Relaxed point defects in Sc3Te2S2 (C2/m)

Each is one defect in a periodic cell, named by the atoms that it adds and removes. Nearby atoms may have rearranged, and its site needn't be the most stable one. Unless it was free, the lattice is the bulk crystal's, which may come from another functional.

One Te vacancy (S16Sc24Te15, net moment 0.9 μB), relaxed in r2SCAN:
55
Lattice="1.0147 7.6199 -6.9097 1.0147 -7.6199 -6.9097 -10.6398 0 -13.8394" pbc="T T T"
Sc -6.343 0 -22.11
S -7.916 -1.911 -21.378
S -7.916 1.911 -21.378
S -5.022 0 -19.965
Sc -6.612 -1.939 -19.096
Sc -6.612 1.939 -19.096
Te -8.515 -3.979 -18.113
Te -8.52 0 -18.091
Te -8.515 3.979 -18.113
Te -5.539 -5.779 -16.454
Te -5.539 5.779 -16.454
Te -5.452 -1.925 -16.442
Te -5.452 1.925 -16.442
Sc -7.373 -3.822 -15.411
Sc -1.032 -1.909 -15.418
Sc -7.355 0 -15.425
Sc -1.032 1.909 -15.418
Sc -7.373 3.822 -15.411
S -2.574 -3.825 -14.521
S -8.921 -1.886 -14.502
S -2.579 0 -14.51
S -8.921 1.886 -14.502
S -2.574 3.825 -14.521
Sc -4.304 -5.721 -13.832
Sc -4.295 -1.903 -13.83
Sc -4.295 1.903 -13.83
Sc -4.304 5.721 -13.832
S -6.036 -3.809 -13.142
S 0.298 -1.886 -13.132
S -6.019 0 -13.147
S 0.298 1.886 -13.132
S -6.036 3.809 -13.142
Sc -7.521 -1.927 -12.3
Sc -7.521 1.927 -12.3
Sc -1.275 -3.813 -12.233
Sc -1.273 0 -12.223
Sc -1.275 3.813 -12.233
Te -3.178 -5.719 -11.209
Te -3.182 -1.907 -11.194
Te -3.182 1.907 -11.194
Te -3.178 5.719 -11.209
Te -0.008 0 -9.571
Te -0.114 -3.826 -9.535
Te -0.114 3.826 -9.535
Sc -1.991 -1.897 -8.527
Sc -1.991 1.897 -8.527
S -3.583 0 -7.627
Sc 0.997 -3.823 -6.901
Sc 1.003 0 -6.885
Sc 0.997 3.823 -6.901
S -0.719 -1.909 -6.228
S -0.719 1.909 -6.228
Sc -2.289 0 -5.345
Te -1.146 0 -2.628
Sc -0.03 0 -0.061

One S vacancy (S15Sc24Te16), relaxed in r2SCAN:
55
Lattice="1.0147 7.6199 -6.9097 1.0147 -7.6199 -6.9097 -10.6398 0 -13.8394" pbc="T T T"
Te -7.429 0 -25.047
Sc -6.329 0 -22.334
S -7.891 -1.901 -21.421
S -7.891 1.901 -21.421
Sc -9.623 0 -20.752
S -5.007 0 -20.055
Sc -6.561 -1.879 -19.145
Sc -6.561 1.879 -19.145
Te -8.498 -3.781 -18.118
Te -8.488 0 -18.116
Te -8.498 3.781 -18.118
Te -5.441 -5.711 -16.452
Te -5.441 5.711 -16.452
Te -5.452 -1.883 -16.418
Te -5.452 1.883 -16.418
Sc -7.346 -3.804 -15.409
Sc -0.997 -1.9 -15.424
Sc -7.387 0 -15.428
Sc -0.997 1.9 -15.424
Sc -7.346 3.804 -15.409
S -2.564 -3.819 -14.518
S -8.906 -1.908 -14.496
S -2.604 0 -14.493
S -8.906 1.908 -14.496
S -2.564 3.819 -14.518
Sc -4.296 -5.738 -13.823
Sc -4.242 -2.005 -13.849
Sc 2.022 0 -13.815
Sc -4.242 2.005 -13.849
Sc -4.296 5.738 -13.823
S -6.026 -3.808 -13.142
S 0.3 -1.906 -13.134
S 0.3 1.906 -13.134
S -6.026 3.808 -13.142
Sc -1.264 -3.808 -12.223
Sc -7.633 -1.985 -12.203
Sc -1.266 0 -12.235
Sc -7.633 1.985 -12.203
Sc -1.264 3.808 -12.223
Te -3.174 -5.714 -11.198
Te -3.191 -1.894 -11.212
Te -3.191 1.894 -11.212
Te -3.174 5.714 -11.198
Te -0.117 -3.805 -9.536
Te -0.105 0 -9.543
Te -0.117 3.805 -9.536
Sc -2.021 -1.893 -8.507
Sc -2.021 1.893 -8.507
S -3.585 0 -7.604
Sc 1.011 -3.813 -6.911
Sc 1.011 3.813 -6.911
S -0.715 -1.902 -6.226
S -0.715 1.902 -6.226
Sc -2.283 0 -5.315
Te -1.123 0 -2.623
